Relaxed structures from a DFT study of P on Si's site at the intrinsic stacking fault on (111) in SiC (F-43m)

They can include metastable forms, forms that only their symmetry keeps from distorting, and reference structures, such as a clean host or a free molecule. Many lattices were held, and may come from another functional. Learned potentials proposed many of the starting structures, and made any amorphous part.

A periodic cell with the fault and a point defect at one site (132 C, 1 P and 131 Si atoms, charge +1), relaxed in r2SCAN:
264
Lattice="9.2362 -5.3325 0 0 10.6651 0 0 0 27.6685" pbc="T T T"
C 4.618 -2.667 1.88
C 7.697 -2.667 1.88
C 3.079 -0.001 1.88
C 6.158 -0.001 1.881
C 1.539 2.666 1.88
C 4.618 2.666 1.88
C 7.697 2.666 1.88
C 0 5.332 1.88
C 3.079 5.333 1.881
C 6.157 5.332 1.88
C 1.539 7.998 1.88
C -0.001 10.664 1.881
Si 6.158 -3.555 2.501
Si 1.539 -0.89 2.501
Si 4.619 -0.89 2.501
Si 7.699 -0.89 2.502
Si 0 1.777 2.501
Si 3.079 1.777 2.499
Si 6.158 1.777 2.501
Si 1.539 4.444 2.501
Si 4.619 4.444 2.5
Si 7.695 4.443 2.502
Si 0 7.11 2.501
Si 3.079 7.111 2.502
C 6.158 -3.555 4.393
C 4.619 -0.89 4.394
C 7.7 -0.891 4.397
C -0.001 1.777 4.394
C 3.079 1.777 4.393
C 6.158 1.777 4.394
C 1.54 4.445 4.394
C 4.618 4.444 4.394
C 7.694 4.442 4.397
C 0 7.11 4.393
C 3.079 7.113 4.397
C 1.538 9.776 4.394
Si 3.079 -1.774 5.017
Si 6.159 -1.779 5.015
Si 1.538 0.888 5.009
Si 4.619 0.888 5.009
Si 7.698 0.888 5.014
Si 0.003 3.553 5.017
Si 3.079 3.556 5.009
Si 6.154 3.553 5.017
Si 9.234 3.554 5.015
Si 1.539 6.223 5.014
Si 4.618 6.223 5.014
Si 7.695 6.22 5.015
C 3.079 -1.769 6.919
C 6.16 -1.778 6.908
C 1.537 0.887 6.906
C 4.62 0.887 6.906
C 7.699 0.886 6.908
C 0.007 3.551 6.919
C 3.079 3.557 6.906
C 6.15 3.551 6.919
C 9.233 3.554 6.908
C 1.54 6.224 6.908
C 4.617 6.224 6.908
C 7.695 6.219 6.908
Si 4.62 -2.663 7.53
Si 7.698 -2.67 7.53
Si 3.078 0.012 7.516
Si 6.162 -0.003 7.527
Si 1.55 2.66 7.516
Si 4.607 2.66 7.516
Si 7.695 2.663 7.53
Si 0.004 5.333 7.53
Si 3.079 5.338 7.527
Si 6.153 5.333 7.53
Si 9.231 5.329 7.527
Si 1.537 8.002 7.53
C 4.615 -2.654 9.419
C 7.709 -2.67 9.419
C 6.162 -0.003 9.418
C 3.079 0.061 9.441
C 1.593 2.635 9.441
C 4.564 2.635 9.441
C 7.684 2.663 9.419
C 0.009 5.323 9.419
C 3.079 5.337 9.418
C 6.148 5.323 9.419
C 9.232 5.33 9.418
C 1.542 8.011 9.419
P 3.078 1.777 10.048
Si 6.157 -3.555 10.051
Si 9.231 -3.571 10.058
Si 4.634 -0.885 10.058
Si 7.703 -0.893 10.05
Si 6.162 1.761 10.058
Si 7.69 4.44 10.05
Si 1.551 4.456 10.058
Si 4.606 4.456 10.058
Si 0 7.11 10.051
Si 3.078 7.117 10.05
Si 1.523 9.78 10.058
C 6.157 -3.555 11.931
C 9.235 -3.555 11.932
C 4.619 -0.89 11.932
C 7.698 -0.889 11.931
C 3.079 1.777 11.865
C 6.159 1.777 11.932
C 1.539 4.445 11.932
C 4.619 4.445 11.932
C 7.696 4.443 11.931
C 0 7.11 11.931
C 3.079 7.111 11.931
C 1.539 9.775 11.932
Si 6.161 -1.78 12.571
Si 9.234 -1.776 12.571
Si 1.525 0.88 12.561
Si 4.633 0.88 12.561
Si 7.701 0.886 12.571
Si 3.079 3.572 12.561
Si 6.16 3.556 12.571
Si 9.232 3.552 12.571
Si 1.539 6.225 12.571
Si 4.618 6.226 12.571
Si 7.693 6.219 12.571
Si 3.079 8.884 12.57
C 1.546 0.892 14.441
C 4.612 0.892 14.442
C 3.079 3.548 14.442
C 7.698 -4.444 14.454
C 6.157 -1.777 14.454
C 7.696 0.889 14.454
C -0.001 3.555 14.453
C 6.158 3.555 14.453
C 1.539 6.22 14.454
C 4.618 6.22 14.454
C 0.001 8.888 14.454
C 3.079 8.886 14.453
Si 6.157 -3.556 15.092
Si 1.541 -0.889 15.088
Si 4.617 -0.89 15.088
Si 7.696 -0.889 15.091
Si 0 1.779 15.088
Si 3.079 1.777 15.09
Si 6.157 1.779 15.088
Si 1.538 4.443 15.088
Si 4.619 4.443 15.088
Si 7.698 4.444 15.092
Si 0 7.11 15.092
Si 3.079 7.109 15.092
C 6.158 -3.555 16.976
C 1.539 -0.887 16.973
C 4.618 -0.887 16.973
C 7.698 -0.889 16.976
C 0.002 1.777 16.973
C 3.079 1.777 16.973
C 6.156 1.776 16.973
C 1.541 4.443 16.973
C 4.617 4.443 16.973
C 7.697 4.443 16.976
C 0 7.11 16.976
C 3.079 7.111 16.976
Si 7.697 -4.444 17.606
Si 3.079 -1.777 17.606
Si 6.158 -1.777 17.607
Si 1.539 0.888 17.607
Si 4.618 0.889 17.607
Si 7.697 0.888 17.607
Si 0.001 3.554 17.606
Si 3.079 3.555 17.606
Si 6.157 3.554 17.606
Si 1.54 6.221 17.607
Si 4.618 6.221 17.607
Si 0 8.888 17.606
C 7.698 -4.444 19.487
C 3.079 -1.777 19.487
C 6.158 -1.778 19.488
C 1.54 0.888 19.487
C 4.618 0.888 19.487
C 7.697 0.888 19.488
C 0.001 3.554 19.487
C 3.079 3.554 19.487
C 6.158 3.554 19.487
C 1.54 6.22 19.488
C 4.618 6.221 19.488
C 0.001 8.887 19.488
Si 4.618 -2.667 20.119
Si 7.697 -2.667 20.119
Si 0 0 20.119
Si 3.079 0 20.119
Si 6.158 0 20.119
Si 1.54 2.666 20.119
Si 4.618 2.666 20.119
Si 7.697 2.666 20.118
Si 0 5.332 20.119
Si 3.079 5.332 20.119
Si 6.158 5.332 20.119
Si 1.54 7.998 20.119
C 4.618 -2.667 22.003
C 7.697 -2.666 22.003
C 0.001 0 22.003
C 3.079 0 22.003
C 6.158 0 22.003
C 1.54 2.666 22.003
C 4.619 2.666 22.003
C 7.697 2.666 22.003
C 0 5.332 22.003
C 3.079 5.332 22.003
C 6.158 5.332 22.003
C 1.54 7.998 22.003
Si 6.158 -3.555 22.631
Si 1.54 -0.889 22.631
Si 4.618 -0.889 22.631
Si 7.697 -0.889 22.631
Si 0 1.777 22.631
Si 3.079 1.777 22.632
Si 6.158 1.777 22.631
Si 1.54 4.443 22.631
Si 4.619 4.443 22.631
Si 7.697 4.444 22.631
Si 0 7.11 22.631
Si 3.079 7.11 22.631
C 6.158 -3.555 24.518
C 1.54 -0.889 24.518
C 4.619 -0.889 24.518
C 7.697 -0.889 24.518
C 0.001 1.777 24.518
C 3.079 1.777 24.518
C 6.158 1.777 24.518
C 1.54 4.443 24.518
C 4.618 4.444 24.518
C 7.697 4.443 24.518
C 0 7.11 24.518
C 3.079 7.11 24.518
Si 7.697 -4.444 25.144
Si 3.079 -1.778 25.144
Si 6.158 -1.778 25.144
Si 1.54 0.888 25.144
Si 4.619 0.888 25.144
Si 7.697 0.889 25.144
Si 0 3.555 25.144
Si 3.079 3.555 25.144
Si 6.158 3.555 25.144
Si 1.54 6.221 25.144
Si 4.619 6.221 25.144
Si 0 8.887 25.144
C 7.697 -4.444 27.033
C 3.079 -1.778 27.033
C 6.158 -1.778 27.033
C 1.54 0.888 27.034
C 4.619 0.888 27.034
C 7.697 0.888 27.033
C 0 3.555 27.033
C 3.079 3.555 27.034
C 6.158 3.555 27.033
C 1.54 6.221 27.034
C 4.618 6.221 27.034
C 0 8.887 27.033
Si 4.619 -2.667 27.657
Si 7.697 -2.667 27.657
Si 0 -0.001 27.657
Si 3.079 -0.001 27.657
Si 6.158 -0.001 27.657
Si 1.54 2.666 27.657
Si 4.619 2.666 27.657
Si 7.697 2.666 27.657
Si 0 5.332 27.657
Si 3.079 5.333 27.658
Si 6.158 5.332 27.657
Si 1.54 7.999 27.657

A periodic cell with the fault and a point defect at one site (132 C, 1 P and 131 Si atoms, charge +1), relaxed in r2SCAN:
264
Lattice="9.2362 -5.3325 0 0 10.6651 0 0 0 27.6685" pbc="T T T"
C 4.615 -2.654 1.879
C 7.709 -2.67 1.879
C 6.162 -0.003 1.878
C 3.079 0.061 1.901
C 1.593 2.635 1.901
C 4.565 2.635 1.901
C 7.685 2.663 1.879
C 0.009 5.323 1.879
C 3.079 5.337 1.879
C 6.149 5.323 1.879
C 9.232 5.33 1.879
C 1.543 8.011 1.879
Si 6.158 -3.555 2.51
Si 9.232 -3.571 2.518
Si 4.634 -0.885 2.518
Si 7.704 -0.893 2.511
P 3.079 1.777 2.507
Si 6.162 1.761 2.518
Si 7.69 4.44 2.511
Si 1.551 4.456 2.518
Si 4.607 4.456 2.518
Si 0 7.11 2.51
Si 3.079 7.118 2.511
Si 1.523 9.78 2.518
C 3.079 1.777 4.326
C 6.158 -3.555 4.391
C 9.235 -3.555 4.393
C 4.619 -0.89 4.393
C 7.698 -0.889 4.392
C 6.159 1.778 4.393
C 1.539 4.445 4.393
C 4.619 4.445 4.393
C 7.696 4.443 4.392
C 0 7.11 4.392
C 3.079 7.111 4.392
C 1.539 9.775 4.393
Si 6.161 -1.78 5.027
Si 9.234 -1.776 5.027
Si 1.525 0.88 5.017
Si 4.633 0.88 5.017
Si 7.701 0.887 5.027
Si 3.079 3.572 5.017
Si 6.16 3.556 5.028
Si 9.233 3.552 5.027
Si 1.539 6.226 5.027
Si 4.619 6.226 5.027
Si 7.693 6.219 5.027
Si 3.079 8.885 5.028
C 7.697 -4.443 6.905
C 3.079 -1.778 6.905
C 6.157 -1.778 6.905
C 1.547 0.893 6.893
C 4.611 0.893 6.893
C 7.696 0.889 6.905
C 3.079 3.547 6.893
C 0 3.555 6.905
C 6.158 3.555 6.905
C 1.539 6.221 6.905
C 4.619 6.22 6.905
C 0.001 8.888 6.905
Si 4.618 -2.667 7.539
Si 7.696 -2.666 7.539
Si 0.001 0 7.533
Si 3.079 -0.002 7.535
Si 6.157 0 7.533
Si 1.538 2.667 7.535
Si 4.62 2.667 7.535
Si 7.698 2.667 7.539
Si -0.001 5.333 7.539
Si 3.079 5.332 7.533
Si 6.158 5.333 7.539
Si 1.54 7.998 7.539
C 4.618 -2.666 9.418
C 7.697 -2.666 9.418
C 0.003 0.002 9.413
C 3.079 0.001 9.414
C 6.155 0.002 9.413
C 1.54 2.666 9.414
C 4.618 2.666 9.414
C 7.697 2.667 9.418
C -0.001 5.333 9.417
C 3.079 5.33 9.413
C 6.158 5.333 9.418
C 1.539 7.999 9.418
Si 6.158 -3.555 10.049
Si 1.54 -0.889 10.047
Si 4.617 -0.889 10.047
Si 7.696 -0.888 10.047
Si 0 1.778 10.047
Si 3.079 1.778 10.047
Si 6.157 1.778 10.047
Si 1.539 4.444 10.047
Si 4.619 4.444 10.047
Si 7.698 4.445 10.047
Si 0 7.11 10.049
Si 3.079 7.109 10.047
C 6.157 -3.555 11.93
C 1.54 -0.888 11.929
C 4.618 -0.888 11.929
C 7.696 -0.888 11.929
C 0 1.778 11.929
C 3.079 1.778 11.928
C 6.157 1.778 11.929
C 1.539 4.444 11.929
C 4.618 4.444 11.929
C 7.698 4.445 11.929
C 0 7.11 11.93
C 3.079 7.109 11.929
Si 7.697 -4.443 12.564
Si 3.079 -1.778 12.564
Si 6.157 -1.777 12.564
Si 1.54 0.889 12.564
Si 4.618 0.889 12.564
Si 7.697 0.889 12.564
Si 0 3.555 12.564
Si 3.079 3.555 12.564
Si 6.158 3.555 12.564
Si 1.539 6.221 12.564
Si 4.618 6.221 12.564
Si 0 8.888 12.564
C 7.697 -4.444 14.453
C 3.079 -1.778 14.453
C 6.157 -1.777 14.453
C 1.54 0.889 14.453
C 4.618 0.889 14.453
C 7.697 0.889 14.453
C 0 3.555 14.453
C 3.079 3.555 14.453
C 6.158 3.555 14.453
C 1.54 6.221 14.453
C 4.618 6.221 14.453
C 0 8.888 14.453
Si 6.158 -3.555 15.085
Si 1.54 -0.889 15.085
Si 4.618 -0.889 15.085
Si 7.697 -0.889 15.085
Si 0 1.777 15.085
Si 3.079 1.777 15.085
Si 6.158 1.777 15.085
Si 1.54 4.444 15.085
Si 4.618 4.444 15.085
Si 7.697 4.444 15.085
Si 0 7.11 15.085
Si 3.079 7.11 15.085
C 6.158 -3.556 16.976
C 1.54 -0.889 16.976
C 4.618 -0.889 16.976
C 7.697 -0.889 16.976
C 0 1.777 16.976
C 3.079 1.777 16.977
C 6.158 1.777 16.976
C 1.54 4.443 16.976
C 4.618 4.443 16.976
C 7.697 4.443 16.976
C 0 7.11 16.976
C 3.079 7.109 16.976
Si 7.697 -4.444 17.601
Si 3.079 -1.778 17.601
Si 6.158 -1.778 17.601
Si 1.54 0.888 17.601
Si 4.619 0.888 17.602
Si 7.697 0.888 17.601
Si 0 3.554 17.601
Si 3.079 3.555 17.601
Si 6.158 3.554 17.601
Si 1.54 6.221 17.601
Si 4.618 6.221 17.601
Si 0 8.887 17.601
C 7.697 -4.445 19.49
C 3.079 -1.778 19.49
C 6.158 -1.778 19.49
C 1.54 0.888 19.49
C 4.619 0.888 19.49
C 7.697 0.888 19.49
C 0 3.554 19.49
C 3.079 3.554 19.49
C 6.158 3.554 19.49
C 1.54 6.22 19.49
C 4.619 6.22 19.49
C 0 8.887 19.49
Si 4.618 -2.667 20.114
Si 7.697 -2.667 20.114
Si 0 -0.001 20.115
Si 3.079 -0.001 20.114
Si 6.158 -0.001 20.115
Si 1.54 2.666 20.114
Si 4.619 2.666 20.114
Si 7.697 2.666 20.114
Si 0 5.332 20.114
Si 3.079 5.332 20.115
Si 6.158 5.332 20.114
Si 1.54 7.998 20.114
C 4.619 -2.667 22.006
C 7.697 -2.667 22.006
C 3.079 -0.001 22.006
C 6.159 -0.001 22.007
C 1.54 2.666 22.006
C 4.619 2.666 22.006
C 7.697 2.665 22.006
C 0 5.332 22.006
C 3.079 5.333 22.007
C 6.158 5.332 22.006
C 1.54 7.998 22.006
C 0 10.664 22.007
Si 6.158 -3.556 22.627
Si 1.54 -0.89 22.628
Si 4.619 -0.89 22.627
Si 7.699 -0.89 22.629
Si 0 1.777 22.627
Si 3.079 1.777 22.626
Si 6.158 1.777 22.627
Si 1.539 4.444 22.627
Si 4.619 4.444 22.628
Si 7.696 4.442 22.629
Si 0 7.109 22.627
Si 3.079 7.111 22.629
C 6.158 -3.556 24.52
C 4.619 -0.89 24.522
C 7.7 -0.891 24.524
C 0 1.776 24.522
C 3.079 1.777 24.52
C 6.159 1.776 24.522
C 1.54 4.444 24.522
C 4.618 4.444 24.522
C 7.694 4.441 24.524
C 0 7.11 24.52
C 3.079 7.113 24.524
C 1.539 9.775 24.522
Si 3.079 -1.774 25.144
Si 6.16 -1.779 25.142
Si 1.538 0.887 25.137
Si 4.62 0.887 25.136
Si 7.699 0.887 25.142
Si 0.003 3.553 25.144
Si 3.079 3.556 25.136
Si 6.154 3.553 25.144
Si 9.235 3.553 25.142
Si 1.54 6.223 25.142
Si 4.619 6.223 25.142
Si 7.695 6.22 25.142
C 3.079 -1.769 27.047
C 6.161 -1.779 27.036
C 1.537 0.887 27.034
C 4.62 0.887 27.034
C 7.699 0.886 27.036
C 0.008 3.55 27.047
C 3.079 3.557 27.034
C 6.15 3.55 27.047
C 9.233 3.554 27.036
C 1.54 6.224 27.036
C 4.617 6.224 27.036
C 7.695 6.219 27.036
Si 3.079 0.012 27.644
Si 1.55 2.66 27.644
Si 4.608 2.66 27.644
Si 4.62 -2.663 27.658
Si 7.699 -2.67 27.657
Si 6.163 -0.003 27.655
Si 7.695 2.662 27.658
Si 0.004 5.332 27.657
Si 3.079 5.338 27.655
Si 6.154 5.332 27.657
Si 9.231 5.329 27.655
Si 1.537 8.002 27.657

A periodic cell with the fault and a point defect at one site (132 C, 1 P and 131 Si atoms, charge +1), relaxed in r2SCAN:
264
Lattice="9.2362 -5.3325 0 0 10.6651 0 0 0 27.6685" pbc="T T T"
Si 7.708 -2.654 0.004
Si 3.084 -0.016 0.004
Si 1.528 2.679 0.005
Si 7.681 2.67 0.004
Si 6.153 5.317 0.005
Si 1.556 8.003 0.004
C 0 0 1.812
C 4.619 -2.666 1.879
C 7.696 -2.665 1.879
C 3.08 0.001 1.88
C 6.158 0 1.878
C 1.541 2.667 1.88
C 4.618 2.666 1.879
C 7.697 2.665 1.88
C 0 5.334 1.879
C 3.079 5.333 1.878
C 6.156 5.333 1.88
C 1.54 7.998 1.88
Si 6.155 -3.553 2.514
Si 1.554 -0.897 2.503
Si 4.622 -0.89 2.514
Si 7.697 -0.884 2.513
Si 0 1.795 2.503
Si 3.081 1.779 2.514
Si 6.154 1.775 2.513
Si 1.54 4.449 2.513
Si 4.614 4.442 2.514
Si 7.682 4.435 2.504
Si 0 7.108 2.514
Si 3.083 7.108 2.514
C 6.158 -3.554 4.392
C 1.533 -0.884 4.379
C 4.618 -0.888 4.392
C 7.697 -0.889 4.391
C 0 1.77 4.379
C 3.079 1.778 4.392
C 6.159 1.778 4.391
C 1.54 4.444 4.392
C 4.619 4.445 4.392
C 7.704 4.448 4.38
C 0 7.11 4.392
C 3.078 7.111 4.392
Si 7.696 -4.443 5.022
Si 3.078 -1.777 5.02
Si 6.157 -1.777 5.026
Si 1.541 0.89 5.022
Si 4.619 0.89 5.026
Si 7.697 0.888 5.026
Si 0.001 3.555 5.02
Si 3.08 3.556 5.026
Si 6.159 3.556 5.021
Si 1.54 6.221 5.026
Si 4.618 6.222 5.026
Si 0 8.887 5.022
C 7.698 -4.444 6.901
C 3.077 -1.776 6.901
C 6.158 -1.777 6.905
C 1.539 0.889 6.901
C 4.619 0.889 6.905
C 7.697 0.888 6.905
C 0 3.552 6.901
C 3.08 3.556 6.905
C 6.161 3.557 6.901
C 1.54 6.221 6.905
C 4.618 6.222 6.905
C 0 8.888 6.901
Si 4.617 -2.665 7.535
Si 7.697 -2.667 7.535
Si 0.001 0 7.535
Si 3.079 0.001 7.535
Si 6.158 0 7.537
Si 1.54 2.666 7.535
Si 4.62 2.667 7.535
Si 7.698 2.666 7.535
Si 0.001 5.332 7.535
Si 3.079 5.333 7.537
Si 6.158 5.333 7.535
Si 1.539 7.999 7.535
C 4.618 -2.666 9.417
C 7.697 -2.667 9.417
C 0 0 9.417
C 3.079 0 9.417
C 6.158 0 9.418
C 1.54 2.666 9.417
C 4.619 2.667 9.417
C 7.697 2.666 9.417
C 0 5.332 9.417
C 3.079 5.333 9.418
C 6.158 5.333 9.417
C 1.539 7.999 9.417
Si 6.158 -3.555 10.046
Si 1.54 -0.888 10.046
Si 4.618 -0.888 10.047
Si 7.697 -0.889 10.047
Si 0 1.777 10.046
Si 3.079 1.778 10.046
Si 6.158 1.778 10.047
Si 1.54 4.444 10.047
Si 4.619 4.444 10.047
Si 7.697 4.444 10.047
Si 0.001 7.11 10.046
Si 3.079 7.11 10.047
C 6.158 -3.555 11.93
C 1.54 -0.889 11.93
C 4.619 -0.889 11.93
C 7.697 -0.889 11.93
C 0 1.778 11.93
C 3.079 1.778 11.93
C 6.158 1.778 11.93
C 1.54 4.444 11.93
C 4.619 4.444 11.93
C 7.697 4.444 11.93
C 0 7.11 11.93
C 3.079 7.11 11.93
Si 7.697 -4.444 12.563
Si 3.079 -1.777 12.563
Si 6.158 -1.777 12.563
Si 1.54 0.889 12.563
Si 4.619 0.889 12.563
Si 7.697 0.889 12.563
Si 0 3.555 12.563
Si 3.079 3.555 12.563
Si 6.158 3.555 12.563
Si 1.54 6.221 12.563
Si 4.619 6.222 12.563
Si 0 8.888 12.563
C 7.697 -4.444 14.454
C 3.079 -1.777 14.454
C 6.158 -1.777 14.454
C 1.54 0.889 14.454
C 4.619 0.889 14.454
C 7.697 0.889 14.454
C 0 3.555 14.454
C 3.079 3.555 14.454
C 6.158 3.555 14.454
C 1.54 6.221 14.454
C 4.619 6.221 14.454
C 0 8.888 14.454
Si 6.158 -3.555 15.083
Si 1.54 -0.889 15.083
Si 4.619 -0.889 15.083
Si 7.697 -0.889 15.083
Si 0.001 1.778 15.083
Si 3.079 1.778 15.083
Si 6.158 1.778 15.083
Si 1.54 4.444 15.083
Si 4.619 4.444 15.083
Si 7.697 4.444 15.083
Si 0 7.11 15.083
Si 3.079 7.11 15.083
C 6.158 -3.555 16.977
C 1.54 -0.889 16.977
C 4.619 -0.889 16.977
C 7.698 -0.889 16.977
C 0.001 1.778 16.977
C 3.08 1.777 16.977
C 6.158 1.777 16.977
C 1.54 4.444 16.977
C 4.619 4.444 16.977
C 7.697 4.444 16.977
C 0.001 7.11 16.977
C 3.08 7.11 16.977
Si 7.698 -4.444 17.6
Si 3.08 -1.778 17.6
Si 6.158 -1.778 17.599
Si 1.54 0.889 17.599
Si 4.619 0.889 17.599
Si 7.698 0.889 17.599
Si 0.001 3.555 17.6
Si 3.08 3.555 17.599
Si 6.158 3.555 17.6
Si 1.54 6.221 17.6
Si 4.619 6.221 17.599
Si 0.001 8.887 17.599
C 7.698 -4.444 19.49
C 3.08 -1.778 19.492
C 6.159 -1.778 19.49
C 1.541 0.889 19.49
C 4.619 0.888 19.49
C 7.698 0.889 19.49
C 0.001 3.556 19.492
C 3.08 3.555 19.49
C 6.158 3.555 19.492
C 1.54 6.221 19.49
C 4.619 6.221 19.49
C 0.001 8.887 19.49
Si 4.62 -2.667 20.114
Si 7.698 -2.666 20.113
Si 0.001 0 20.111
Si 3.08 0 20.112
Si 6.159 0 20.112
Si 1.541 2.667 20.112
Si 4.618 2.665 20.114
Si 7.697 2.666 20.112
Si 0.001 5.334 20.114
Si 3.08 5.332 20.112
Si 6.158 5.332 20.112
Si 1.541 7.998 20.112
C 4.622 -2.668 22.009
C 7.698 -2.665 22.007
C 0.001 0 22.005
C 3.08 -0.001 22.007
C 6.158 0 22.006
C 1.54 2.667 22.007
C 4.616 2.664 22.009
C 7.697 2.666 22.007
C 0.001 5.336 22.009
C 3.08 5.333 22.005
C 6.157 5.332 22.007
C 1.541 7.999 22.007
Si 6.162 -3.557 22.629
Si 1.541 -0.889 22.621
Si 4.621 -0.89 22.627
Si 7.698 -0.887 22.627
Si 0.001 1.779 22.621
Si 3.076 1.775 22.629
Si 6.156 1.776 22.627
Si 1.54 4.446 22.627
Si 4.617 4.443 22.627
Si 7.696 4.443 22.621
Si 0.001 7.114 22.629
Si 3.081 7.109 22.627
C 6.166 -3.559 24.532
C 1.542 -0.89 24.519
C 4.621 -0.891 24.521
C 7.698 -0.886 24.521
C 0 1.78 24.519
C 3.072 1.773 24.532
C 6.155 1.777 24.521
C 1.539 4.447 24.521
C 4.616 4.441 24.521
C 7.695 4.442 24.519
C 0.001 7.119 24.532
C 3.083 7.109 24.521
Si 7.708 -4.45 25.129
Si 3.084 -1.781 25.141
Si 6.162 -1.777 25.143
Si 1.529 0.883 25.129
Si 4.617 0.885 25.143
Si 7.695 0.892 25.143
Si 0 3.561 25.141
Si 3.075 3.555 25.143
Si 6.153 3.552 25.141
Si 1.542 6.225 25.143
Si 4.62 6.217 25.143
Si 0.001 8.899 25.129
C 3.084 -1.78 27.033
C 6.167 -1.786 27.033
C 4.606 0.886 27.033
C 7.701 0.901 27.033
C 3.07 3.546 27.033
C 0 3.56 27.033
C 6.153 3.553 27.033
C 1.536 6.234 27.033
C 4.631 6.218 27.033
C 7.75 -4.475 27.055
C 1.486 0.858 27.055
C 0 8.949 27.055
Si 4.625 -2.67 27.665
P 0 0 27.662
Si 6.158 0 27.665
Si 4.612 2.662 27.665
Si 0 5.34 27.665
Si 3.079 5.333 27.665
